Crystal record: ScZr4TiSn4 (P4/m)

This crystal was built from ScZr4TiSi4 (P4/m; itself a constructed crystal) by replacing Si by Sn.

How was it computed?
We optimised the atoms and lattice with plane-wave r2SCAN, keeping the symmetry. For comparison we relaxed it with the hybrid HISS+SOC, PBEsol and the machine-learned potential PET-OMat-S.

Computing times, on virtual CPUs of a shared AMD EPYC server
Method | k-points | One run
r2SCAN | 5×5×9 | 76 s on 1 CPU
PBEsol | 5×5×9 | 49 s on 1 CPU
r2SCAN+SOC | 5×5×9 | 85 s on 2 CPUs
HISS+SOC | 5×5×9 | 10 min on 16 CPUs
PET-OMat-S | n/a | under 1 s on 1 CPU
One run is the wall time to compute the 10-atom cell from scratch, at fixed geometry with those k-points, plus any analysis of its bands, orbitals and charges, which differs between methods.

HISS+SOC tends to make a metal's bands too wide and its moments too large, so a GGA is often nearer to measurement. HISS is a doubly range-separated hybrid on PBE, with exact exchange only at middle range. The density of states is a broadened average over interpolated bands, and can be 20% or more from the value at the Fermi level itself.

What does the calculation predict?
Formation energy (eV/atom): r2SCAN gives −0.533, PBEsol gives −0.542, PET-OMat-S gives −0.478
Volume per atom (Å³): r2SCAN gives 22.48, HISS+SOC gives 22.10, PBEsol gives 21.82, PET-OMat-S gives 22.63
Bulk modulus (GPa): r2SCAN gives 106, PBEsol gives 109, PET-OMat-S gives 99
Density of states at E_F (states/eV per atom): r2SCAN gives 0.89, HISS+SOC gives 0.59, PBEsol gives 1.00
Shear modulus (GPa): r2SCAN gives 61, PBEsol gives 62, PET-OMat-S gives 57
Debye temperature from elasticity (K): r2SCAN gives 349, PBEsol gives 351, PET-OMat-S gives 337

It has no band gap in r2SCAN, and the states at the Fermi level are mainly Zr d and Ti d. It has none in HISS+SOC either.

What is known of its stability?
At 0 K, PBEsol finds no imaginary vibration at the zone centre.

Where are the atoms?
{"space_group": "P4/m (No. 83)", "abc_angstrom": [7.521, 7.521, 3.974], "angles": [90, 90, 90], "sites": [["Sn", "4j", 0.3627, 0.1381, 0], ["Sc", "1a", 0, 0, 0], ["Ti", "1c", 0.5, 0.5, 0], ["Zr", "4k", 0.173, 0.3427, 0.5]]}